Relaxed structures from a DFT study of interstitial O near the interface of amorphous HfO2 on amorphous InGaZn4O7

They can include metastable forms and reference structures, such as a clean host or a free molecule. Learned potentials proposed many of the starting structures, and made any amorphous part.

A periodic cell (Ga11Hf40In11O158Zn44), relaxed in r2SCAN:
264
Lattice="11 0 0 0 11 0 0 0 26.5684" pbc="T T T"
O 4.344 8.639 0.126
O 10.92 7.144 0.545
O 2.922 6.49 0.65
In 1.433 2.536 0.848
O 6.728 8.965 0.911
O 9.681 9.515 0.862
Zn 0.122 10.798 1.042
Zn 7.32 7.116 1.104
O 6.156 5.561 1.34
Zn 5.91 1.788 1.407
Zn 2.825 8.373 1.444
O 1.269 4.499 1.469
O 1.826 9.973 1.474
O 5.15 10.982 1.523
In 7.952 10.501 1.593
O 10.83 1.58 2.019
Zn 4.39 6.018 1.955
Zn 3.3 0.068 2.119
Zn 10.13 7.934 2.167
O 7.773 1.429 2.337
O 2.604 1.862 2.459
Zn 5.5 9.144 2.505
O 5.374 3.23 2.558
O 8.869 4.114 2.673
Zn 6.894 4.357 2.711
Ga 9.273 2.353 2.788
O 8.397 7.25 2.775
O 4.211 7.796 2.865
Zn 1.452 5.166 3.223
O 3.437 5.405 3.604
O 0.085 6.485 3.639
O 7.025 9.936 3.575
Zn 0.968 1.824 3.704
In 3.721 3.2 3.736
O 10.24 9.156 3.896
O 3.977 10.564 3.969
In 9.019 5.701 4.115
Zn 5.771 0.229 4.368
O 1.703 3.509 4.431
O 9.944 1.856 4.517
Zn 8.188 8.685 4.476
O 7.069 4.852 4.632
Ga 3.618 7.031 4.592
O 2.172 8.32 4.552
Ga 0.382 7.932 4.748
Zn 10.127 10.918 4.719
O 5.019 2.046 5.024
O 1.255 0.268 5.057
Ga 2.73 10.004 5.127
Zn 6.369 3.329 5.5
O 8.246 7.17 5.666
O 5.048 7.346 5.702
O 10.024 4.933 5.847
Zn 1.02 4.67 5.906
Zn 9.548 3.043 6.113
Zn 6.513 6.104 6.122
O 8.88 10.344 6.094
O 2.367 6.049 6.275
O 6.002 10.818 6.362
O 0.065 7.888 6.549
Ga 1.176 1.331 6.606
O 7.762 2.384 6.74
Zn 5.372 8.952 6.738
Zn 4.679 1.281 6.768
O 3.32 9.448 6.821
Ga 7.681 0.462 6.934
O 0.459 2.975 6.908
O 5.349 4.457 6.898
O 2.846 1.077 7.339
In 9.445 6.542 7.32
Zn 10.215 9.531 7.36
Zn 3.7 5.245 7.48
Zn 1.973 7.594 7.54
O 0.068 0.3 7.665
O 7.613 5.497 7.983
O 6.352 8.286 8.342
Ga 2.673 10.414 8.368
O 5.217 1.974 8.516
In 6.58 3.614 8.455
O 7.679 0.23 8.743
Zn 0.679 3.851 8.698
O 10.651 5.488 8.7
O 9.401 8.35 8.729
O 1.433 9.076 8.733
O 2.635 4.069 8.889
O 3.486 6.813 8.852
Zn 3.347 2.304 9.281
Ga 0.237 0.9 9.407
Zn 4.637 8.265 9.43
O 4.203 10.174 9.509
In 6.754 6.418 9.649
Zn 5.734 0.539 9.695
O 2.053 0.743 9.774
O 10.7 2.579 9.802
In 7.711 9.303 9.784
O 5.408 4.809 10.062
In 10.965 8.893 10.286
O 10.087 10.855 10.333
Zn 8.311 1.294 10.416
O 7.409 3.053 10.42
Ga 10.284 5.846 10.44
In 3.359 5.398 10.468
O 8.443 6.066 10.904
O 6.029 7.965 10.873
O 0.56 7.024 10.974
O 4.209 1.917 11.088
O 6.937 10.926 11.096
In 3.249 10.75 11.366
Zn 5.64 3.272 11.459
O 8.961 8.814 11.474
Zn 10.78 2.637 11.744
Zn 8.423 4.221 11.678
O 10.451 4.549 11.761
O 1.511 9.61 11.751
O 3.721 6.835 12.04
O 2.559 4.305 12.076
Zn 2.042 7.803 12.1
Zn 9.45 10.581 12.212
O 9.116 1.559 12.303
Zn 2.888 2.413 12.505
Zn 8.349 7.364 12.579
Ga 5.141 7.889 12.622
O 4.749 9.737 12.584
O 0.978 1.958 13.005
Zn 6.448 10.718 12.951
O 5.275 3.956 13.247
Zn 0.265 5.544 13.24
O 3.088 0.576 13.278
O 6.584 7.02 13.432
O 8.213 4.042 13.591
O 6.519 1.551 13.742
Zn 3.565 4.924 13.667
O 1.374 7.098 13.74
Zn 1.11 10.92 13.681
O 10.307 9.992 13.802
Ga 8.277 2.215 13.863
O 9.603 6.643 13.924
Zn 6.579 5.1 14.014
O 7.285 9.548 14.264
Zn 10.797 8.169 14.397
O 3.184 2.91 14.488
Zn 3.944 10.158 14.463
O 4.476 8.163 14.637
O 10.934 4.272 14.778
O 2.042 9.612 14.905
Hf 5.143 2.306 15.047
Hf 1.249 2.736 14.989
O 9.098 1.425 15.288
O 3.023 5.682 15.37
Hf 8.879 10.227 15.389
Hf 2.487 7.63 15.45
Hf 6.573 7.874 15.527
O 0.96 0.943 15.623
Hf 9.35 5.329 15.578
O 7.323 5.929 15.651
O 4.61 0.477 15.808
O 5.066 4.127 15.991
O 0.603 7.449 16.182
O 8.539 8.253 16.15
O 8.269 3.836 16.346
O 10.521 9.736 16.419
O 6.397 2.079 16.684
O 1.823 3.422 16.819
O 7.744 10.971 16.8
O 5.825 9.15 16.907
Hf 1.411 10.395 16.93
O 5.353 6.648 16.982
Hf 3.357 4.755 17.179
O 2.85 8.836 17.174
Hf 8.512 2.018 17.326
Hf 6.563 4.8 17.375
O 9.756 5.982 17.426
Hf 5.867 0.202 17.508
Hf 10.236 7.995 17.604
O 2.056 0.844 18.083
O 10.186 0.959 18.137
Hf 4.498 8.069 18.122
O 10.137 3.412 18.264
O 2.953 6.357 18.299
Hf 0.903 2.398 18.473
O 4.878 4.314 18.489
O 0.38 9.557 18.637
O 7.574 3.434 18.723
O 7.499 6.077 18.781
O 8.775 8.831 18.908
O 4.784 10.032 18.878
O 7.585 0.777 18.968
O 5.1 1.632 19.235
O 2.304 3.909 19.196
Hf 9.114 4.881 19.29
O 0.429 7.142 19.36
Hf 9.383 10.753 19.56
O 5.548 7.571 19.817
Hf 4.163 3.292 20.089
Hf 1.789 5.781 20.075
Hf 7.621 7.768 20.196
Hf 1.074 8.863 20.392
Hf 4.39 0.064 20.502
O 0.756 2.021 20.466
Hf 7.223 2.15 20.534
O 2.433 10.398 20.535
O 10.886 4.761 20.638
O 2.716 7.638 20.725
O 9.084 1.325 20.861
O 8.951 6.498 20.864
O 8.562 3.823 20.979
O 5.824 3.571 21.149
O 10.859 10.428 21.052
O 3.382 1.727 21.247
O 3.517 5.081 21.196
O 8.316 9.657 21.285
O 6.197 0.533 21.383
Hf 10.248 2.828 21.566
Hf 4.653 7.463 21.668
Hf 1.646 0.748 21.855
O 4.699 9.522 21.88
O 6.714 8.033 22.113
O 10.904 8.05 22.073
O 1.321 5.964 22.304
Hf 10.142 5.949 22.417
O 5.7 5.976 22.676
Hf 6.593 10.066 22.687
O 7.47 2.393 22.787
Hf 9.846 9.911 22.827
O 10.867 1.235 22.928
O 1.671 3.273 22.905
Hf 6.499 4.149 23.013
O 1.638 9.77 22.989
Hf 2.899 4.722 23.114
O 10.297 4.003 23.23
O 8.24 5.521 23.446
O 3.522 7.314 23.368
Hf 1.494 7.744 23.442
O 8.258 10.902 23.62
O 4.572 3.561 23.672
O 2.366 1.032 23.806
O 8.804 8.294 23.76
Hf 7.067 7.134 24.08
O 5.661 0.6 24.264
Hf 0.516 2.509 24.502
O 10.921 6.753 24.473
O 6.011 8.912 24.488
Hf 7.673 1.532 24.675
O 10.76 9.708 24.719
O 2.413 5.698 24.848
Hf 4.04 1.92 24.851
Zn 9.117 4.179 24.903
O 7.195 3.653 25.034
Hf 1.813 10.457 25.005
O 9.499 2.142 25.06
O 5.573 6.149 25.276
O 2.106 8.44 25.275
Hf 3.87 7.178 25.458
O 2.369 2.948 25.591
Hf 9.825 8.127 25.621
O 3.615 0.076 25.813
O 10.944 4.126 25.765
O 8.152 7.048 25.902
O 0.771 0.911 26.042
Hf 5.508 10.204 26.053
Zn 5.896 4.447 26.288
O 7.219 0.41 26.355
O 5.131 2.635 26.369
Hf 1.059 5.672 26.402

A periodic cell (Ga11Hf40In11O158Zn44, charge +1, net moment 1 μB), relaxed in r2SCAN:
264
Lattice="11 0 0 0 11 0 0 0 26.5684" pbc="T T T"
O 4.407 8.609 0.103
O 2.966 6.465 0.635
O 10.961 7.127 0.559
In 1.501 2.54 0.839
O 6.77 8.977 0.927
O 9.72 9.506 0.896
Zn 7.341 7.121 1.125
Zn 0.141 10.815 1.055
O 6.178 5.561 1.318
O 1.885 9.989 1.348
Zn 5.899 1.806 1.448
Zn 2.872 8.375 1.413
O 1.301 4.496 1.464
O 5.184 10.986 1.527
In 7.985 10.521 1.597
O 10.865 1.595 2.016
Zn 4.423 6.014 1.969
Zn 3.328 0.064 2.123
Zn 10.165 7.928 2.19
O 7.798 1.456 2.307
O 2.632 1.863 2.467
Zn 5.535 9.15 2.52
O 5.393 3.26 2.59
O 8.899 4.137 2.674
Zn 6.925 4.375 2.701
Ga 9.301 2.373 2.769
O 8.421 7.265 2.792
O 4.223 7.812 2.852
Zn 1.461 5.183 3.218
O 3.443 5.431 3.608
O 7.044 9.965 3.589
Zn 0.983 1.845 3.71
In 3.728 3.223 3.744
O 0.107 6.515 3.652
O 10.26 9.182 3.917
O 3.979 10.579 3.985
In 9.039 5.715 4.126
Zn 5.775 0.245 4.377
O 1.71 3.532 4.434
O 9.952 1.882 4.51
Zn 8.204 8.695 4.461
O 7.088 4.88 4.628
Ga 3.618 7.061 4.586
O 2.184 8.358 4.566
Zn 10.131 10.948 4.721
Ga 0.398 7.959 4.774
O 5.017 2.062 5.033
O 1.269 0.307 5.085
Ga 2.735 10.038 5.159
Zn 6.359 3.362 5.474
O 8.265 7.202 5.677
O 5.048 7.391 5.695
Zn 1.038 4.687 5.917
O 10.042 4.961 5.864
Zn 9.551 3.068 6.1
Zn 6.517 6.144 6.091
O 8.89 10.397 6.109
O 2.365 6.09 6.272
O 6.001 10.849 6.38
Ga 1.174 1.351 6.641
O 0.081 7.936 6.579
O 7.759 2.421 6.736
Zn 5.364 8.989 6.732
Zn 4.663 1.303 6.767
Ga 7.681 0.504 6.938
O 0.448 2.993 6.925
O 5.343 4.504 6.88
O 3.294 9.504 6.874
In 9.459 6.569 7.324
O 2.843 1.14 7.406
Zn 10.184 9.561 7.368
Zn 3.697 5.29 7.474
Zn 1.974 7.646 7.552
O 0.11 0.284 7.712
O 7.625 5.516 7.97
O 6.346 8.344 8.341
In 6.58 3.643 8.414
O 5.224 2.015 8.504
Ga 2.651 10.456 8.452
Zn 0.632 3.882 8.717
O 10.686 5.574 8.731
O 7.698 0.268 8.753
O 3.49 6.89 8.841
O 9.401 8.389 8.765
O 1.468 9.071 8.845
O 2.595 4.144 8.887
Zn 3.309 2.354 9.202
Ga 0.225 0.922 9.446
Zn 4.625 8.355 9.425
Zn 5.744 0.531 9.604
In 6.716 6.455 9.586
O 4.189 10.247 9.584
O 2.03 0.763 9.833
O 10.661 2.594 9.809
In 7.711 9.34 9.803
O 5.334 4.89 10.038
In 10.952 8.939 10.314
Zn 8.248 1.34 10.445
O 7.348 3.106 10.414
In 3.278 5.508 10.445
O 10.101 10.878 10.409
Ga 10.258 5.911 10.46
O 6.035 7.987 10.845
O 8.406 6.121 10.87
O 4.045 2.096 11.045
O 0.51 7.099 11.1
O 6.88 10.966 11.092
Zn 5.547 3.352 11.367
O 8.935 8.877 11.524
In 3.31 10.957 11.496
Zn 8.383 4.264 11.634
O 10.376 4.543 11.714
Zn 10.717 2.62 11.768
O 1.564 9.774 11.928
O 2.25 4.601 12.07
O 3.682 6.877 12.109
Zn 2.032 7.932 12.205
O 9.047 1.58 12.32
Zn 2.672 2.672 12.348
Zn 9.431 10.621 12.28
Zn 8.287 7.375 12.524
Ga 5.157 7.915 12.544
O 4.699 9.71 12.601
Zn 6.382 10.754 12.938
O 0.973 1.805 12.954
Zn 0.537 5.447 13.044
O 5.103 3.994 13.18
O 3.613 0.894 13.425
O 6.544 7.035 13.416
O 8.135 4.088 13.566
Zn 3.438 5.093 13.631
Zn 1.061 10.849 13.682
O 6.497 1.591 13.781
O 1.341 7.105 13.818
Ga 8.228 2.253 13.889
Zn 6.449 5.096 13.949
O 9.517 6.648 13.864
O 10.187 9.991 13.96
Zn 10.679 8.113 14.336
O 7.159 9.601 14.321
O 2.897 3.189 14.38
Hf 4.688 2.107 14.609
O 10.887 4.242 14.576
Zn 4.071 10.138 14.551
O 4.507 8.123 14.753
O 2.17 9.685 14.859
Hf 1.071 2.666 14.961
O 9.311 1.552 15.216
Hf 9.244 5.215 15.289
Hf 2.563 7.698 15.429
Hf 8.71 10.347 15.411
O 3.042 5.733 15.47
Hf 6.527 7.862 15.537
O 0.985 0.824 15.601
O 7.249 5.906 15.606
O 4.715 0.438 15.884
O 5.16 4.032 15.989
O 8.552 8.372 16.121
O 0.572 8.103 16.162
O 8.152 3.754 16.26
O 7.442 0.539 16.472
O 4.569 2.8 16.584
O 1.684 3.373 16.784
O 10.169 10.145 16.868
Hf 1.336 10.254 16.869
O 5.436 6.643 17.043
O 5.927 9.128 17.042
O 9.813 5.946 17.075
Hf 3.328 4.622 17.16
O 2.915 8.772 17.17
Hf 8.645 2.079 17.275
Hf 6.658 4.859 17.475
Hf 5.776 0.115 17.598
Hf 10.15 7.913 17.57
O 2.008 0.676 18.073
O 10.223 0.933 18.183
O 10.184 3.371 18.191
Hf 4.495 7.974 18.197
O 2.942 6.25 18.332
O 7.282 3.031 18.433
Hf 0.983 2.298 18.475
O 4.929 4.417 18.523
O 0.476 9.248 18.669
O 7.748 5.957 18.793
O 7.568 0.444 18.907
O 8.772 8.668 18.926
O 4.712 9.935 18.957
O 2.364 3.806 19.145
O 5.117 1.537 19.193
Hf 9.6 5.097 19.231
O 0.162 6.662 19.179
Hf 9.318 10.587 19.595
O 5.629 7.453 19.844
Hf 4.241 3.279 20.064
Hf 1.833 5.684 20.081
Hf 7.676 7.676 20.301
Hf 7.246 2.066 20.366
O 0.683 2.005 20.473
O 8.658 3.732 20.516
Hf 1.155 8.906 20.473
Hf 4.409 0.039 20.564
O 2.442 10.409 20.634
O 0 4.649 20.743
O 2.73 7.572 20.657
O 9.052 1.214 20.766
O 9.01 6.424 20.98
O 10.869 10.4 21.046
O 5.91 3.478 21.119
O 3.4 1.737 21.203
O 3.515 4.955 21.208
O 8.353 9.567 21.258
O 6.226 0.538 21.399
Hf 10.104 2.788 21.563
Hf 4.711 7.414 21.694
Hf 1.633 0.83 21.895
O 4.747 9.483 21.88
O 10.991 7.989 22.047
O 6.741 8.007 22.165
O 1.397 5.916 22.339
Hf 10.2 5.928 22.536
O 5.755 5.911 22.623
O 7.794 2.514 22.679
Hf 6.633 10.054 22.707
O 1.664 3.133 22.868
Hf 9.958 9.883 22.882
O 10.84 1.171 22.951
Hf 6.536 4.092 23.004
O 1.564 9.734 23.02
Hf 2.875 4.583 23.133
O 10.293 3.963 23.226
O 3.598 7.372 23.38
O 8.272 5.493 23.483
Hf 1.564 7.697 23.467
O 4.605 3.493 23.63
O 8.323 10.893 23.551
O 2.416 0.961 23.818
O 8.892 8.258 23.764
Hf 7.128 7.106 24.109
O 5.738 0.615 24.223
Hf 0.498 2.467 24.525
O 10.966 6.737 24.489
O 6.108 8.923 24.499
Hf 7.754 1.506 24.647
O 2.451 5.69 24.81
O 10.769 9.732 24.798
Hf 4.087 1.884 24.867
Zn 9.124 4.152 24.933
O 7.179 3.574 24.994
O 9.538 2.104 25.131
Hf 1.856 10.427 25.06
O 5.622 6.114 25.241
O 2.132 8.401 25.297
O 2.388 2.96 25.529
Hf 3.925 7.145 25.462
O 10.975 4.128 25.746
Hf 9.863 8.126 25.669
O 3.687 0.043 25.798
O 8.192 7.05 25.923
O 0.829 0.919 26.058
Hf 5.578 10.185 26.072
O 7.299 0.383 26.31
Zn 5.915 4.407 26.287
O 5.096 2.62 26.403
Hf 1.102 5.663 26.394

A periodic cell (Ga11Hf40In11O158Zn44, charge +1, net moment 1 μB), relaxed in r2SCAN:
264
Lattice="11 0 0 0 11 0 0 0 26.5684" pbc="T T T"
O 4.371 8.594 0.1
O 2.932 6.449 0.637
O 10.934 7.111 0.554
In 1.493 2.518 0.831
O 6.743 8.96 0.932
O 9.701 9.491 0.896
Zn 7.327 7.11 1.135
Zn 0.124 10.798 1.063
O 6.164 5.553 1.335
Zn 2.845 8.359 1.422
O 1.855 9.969 1.396
Zn 5.891 1.792 1.451
O 1.264 4.473 1.453
O 5.17 10.974 1.527
In 7.968 10.501 1.601
O 10.86 1.582 2.015
Zn 4.409 6.02 1.966
Zn 3.312 0.05 2.127
Zn 10.163 7.925 2.189
O 7.796 1.442 2.309
O 2.631 1.859 2.459
Zn 5.518 9.143 2.538
O 5.408 3.242 2.603
O 8.902 4.131 2.673
Zn 6.929 4.371 2.706
Ga 9.297 2.365 2.767
O 8.419 7.262 2.792
O 4.203 7.806 2.856
Zn 1.459 5.177 3.199
O 3.438 5.423 3.602
O 0.116 6.521 3.644
O 7.035 9.958 3.59
Zn 0.982 1.846 3.704
In 3.73 3.219 3.738
O 10.259 9.186 3.912
O 3.988 10.58 3.987
In 9.049 5.716 4.121
Zn 5.781 0.256 4.377
O 1.713 3.531 4.426
O 9.96 1.887 4.508
Zn 8.209 8.7 4.46
O 7.1 4.887 4.627
Ga 3.606 7.048 4.602
O 2.187 8.367 4.573
Zn 10.143 10.952 4.717
Ga 0.403 7.967 4.768
O 5.021 2.069 5.035
O 1.279 0.312 5.083
Ga 2.745 10.043 5.162
Zn 6.364 3.37 5.467
O 8.279 7.208 5.674
O 5.055 7.399 5.686
Zn 1.059 4.701 5.906
O 10.061 4.973 5.858
Zn 9.57 3.08 6.095
Zn 6.529 6.158 6.082
O 8.899 10.404 6.103
O 2.393 6.108 6.253
O 6.015 10.859 6.378
Ga 1.191 1.365 6.633
O 0.098 7.95 6.577
O 7.776 2.435 6.727
Zn 5.376 8.996 6.725
Zn 4.684 1.313 6.772
Ga 7.696 0.518 6.93
O 0.471 3.01 6.921
O 5.362 4.525 6.871
O 3.307 9.512 6.879
In 9.477 6.584 7.319
O 2.861 1.152 7.398
Zn 10.2 9.581 7.362
Zn 3.721 5.316 7.471
Zn 2.002 7.682 7.54
O 0.116 0.31 7.704
O 7.648 5.537 7.968
O 6.362 8.362 8.334
In 6.607 3.67 8.402
O 5.248 2.042 8.5
Ga 2.678 10.48 8.462
O 7.717 0.289 8.746
Zn 0.656 3.906 8.708
O 10.707 5.595 8.725
O 3.509 6.922 8.833
O 9.412 8.411 8.758
O 1.484 9.102 8.842
O 2.619 4.174 8.877
Zn 3.327 2.382 9.189
Ga 0.255 0.948 9.435
Zn 4.648 8.386 9.427
Zn 5.772 0.564 9.609
In 6.743 6.488 9.582
O 4.217 10.279 9.588
O 2.057 0.799 9.827
O 10.689 2.62 9.808
In 7.724 9.37 9.802
O 5.362 4.922 10.015
In 10.959 8.963 10.296
Zn 8.295 1.375 10.421
O 7.387 3.139 10.406
In 3.31 5.537 10.437
O 10.124 10.908 10.393
Ga 10.287 5.937 10.454
O 6.074 8.034 10.843
O 8.434 6.148 10.865
O 4.074 2.134 11.027
O 6.923 0.018 11.095
O 0.539 7.132 11.081
Zn 5.583 3.379 11.332
In 3.356 0.025 11.517
O 8.961 8.905 11.515
Zn 8.416 4.298 11.637
O 10.412 4.572 11.714
Zn 10.783 2.655 11.763
O 1.617 9.83 11.921
O 2.287 4.641 12.067
O 3.73 6.928 12.087
Zn 2.084 7.985 12.139
O 9.104 1.615 12.304
Zn 9.46 10.651 12.26
Zn 2.744 2.713 12.374
Zn 8.304 7.403 12.517
Ga 5.188 7.989 12.548
O 4.736 9.783 12.598
Zn 6.403 10.823 12.942
O 1.025 1.84 12.973
Zn 0.57 5.496 13.037
O 5.138 4.044 13.129
O 6.558 7.064 13.407
O 3.736 1.002 13.452
O 8.171 4.127 13.576
Zn 3.474 5.159 13.622
Zn 1.1 10.9 13.672
O 6.544 1.645 13.798
Ga 8.273 2.291 13.844
O 9.574 6.677 13.826
O 1.404 7.173 13.763
O 10.274 10.013 13.91
Zn 6.462 5.128 13.951
Zn 10.743 8.134 14.283
O 7.192 9.604 14.282
O 2.935 3.256 14.369
O 10.932 4.289 14.597
Zn 4.133 10.336 14.6
Hf 4.801 2.318 14.657
O 4.55 8.245 14.724
O 2.241 9.824 14.886
Hf 1.13 2.722 14.966
O 9.284 1.567 15.208
Hf 9.29 5.283 15.301
O 3.058 5.83 15.441
Hf 2.614 7.791 15.37
Hf 8.782 10.251 15.375
Hf 6.542 7.89 15.52
O 7.278 5.931 15.584
O 0.965 0.915 15.667
O 5.039 3.954 15.932
O 4.796 0.768 16.014
O 0.623 8.12 16.113
O 8.587 8.332 16.092
O 8.264 3.832 16.317
O 7.623 0.281 16.579
O 1.827 3.378 16.792
O 10.259 10.111 16.832
Hf 1.381 10.297 16.879
O 5.402 6.606 17.005
O 5.92 9.144 17.009
Hf 3.367 4.718 17.127
O 9.896 5.972 17.084
O 2.952 8.798 17.146
Hf 8.679 2.027 17.161
Hf 6.562 4.778 17.301
O 6.591 2.404 17.442
Hf 10.229 7.935 17.573
Hf 5.873 0.2 17.678
O 2.048 0.695 18.107
O 10.2 3.339 18.147
O 10.198 0.889 18.19
Hf 4.531 8.011 18.158
O 2.965 6.281 18.362
Hf 0.999 2.309 18.463
O 4.886 4.296 18.47
O 7.3 3.046 18.575
O 0.57 9.232 18.638
O 7.708 5.878 18.711
O 8.807 8.656 18.919
O 7.526 0.457 19.033
O 4.759 9.963 18.96
O 2.325 3.815 19.196
Hf 9.559 5.083 19.175
O 0.166 6.696 19.207
O 5.13 1.533 19.327
Hf 9.279 10.592 19.628
O 5.602 7.431 19.828
Hf 4.207 3.262 20.091
Hf 1.808 5.674 20.09
Hf 7.65 7.638 20.253
O 8.649 3.656 20.444
O 0.673 1.968 20.451
Hf 7.204 1.996 20.55
Hf 1.126 8.867 20.471
Hf 4.383 0.001 20.599
O 10.961 4.641 20.716
O 2.683 7.545 20.724
O 2.427 10.368 20.652
O 9.042 1.165 20.871
O 8.965 6.37 20.936
O 10.841 10.359 21.035
O 5.879 3.499 21.147
O 3.365 1.715 21.223
O 3.5 4.96 21.239
O 8.305 9.524 21.254
O 6.171 0.494 21.511
Hf 10.127 2.777 21.526
Hf 4.673 7.354 21.689
Hf 1.611 0.798 21.899
O 4.743 9.417 21.876
O 10.94 7.955 22.049
O 6.731 7.918 22.143
O 1.348 5.873 22.347
Hf 10.157 5.905 22.512
O 7.696 2.484 22.687
O 5.686 5.884 22.684
Hf 6.635 9.947 22.715
O 1.6 3.094 22.848
Hf 9.937 9.87 22.888
O 10.821 1.137 22.953
Hf 6.461 4.08 23.048
O 1.498 9.709 23.018
Hf 2.818 4.542 23.145
O 10.236 3.937 23.198
O 3.569 7.372 23.389
O 8.232 5.472 23.475
Hf 1.532 7.666 23.457
O 8.287 10.875 23.546
O 4.547 3.459 23.645
O 2.419 0.918 23.808
O 8.835 8.263 23.774
Hf 7.094 7.071 24.129
O 5.689 0.598 24.29
Hf 0.441 2.446 24.524
O 10.924 6.724 24.48
O 6.079 8.891 24.501
Hf 7.706 1.47 24.652
O 2.413 5.676 24.805
O 10.726 9.725 24.805
Hf 4.053 1.85 24.891
Zn 9.078 4.138 24.926
O 7.139 3.549 25.015
O 9.492 2.086 25.123
Hf 1.818 10.405 25.051
O 5.588 6.091 25.272
O 2.086 8.382 25.293
O 2.335 2.951 25.504
Hf 3.89 7.128 25.462
O 10.925 4.123 25.724
Hf 9.831 8.108 25.667
O 3.632 0.024 25.837
O 8.169 7.016 25.929
O 0.798 0.902 26.052
Hf 5.541 10.171 26.084
O 7.28 0.36 26.322
Zn 5.879 4.388 26.319
O 5.038 2.616 26.432
Hf 1.063 5.644 26.388
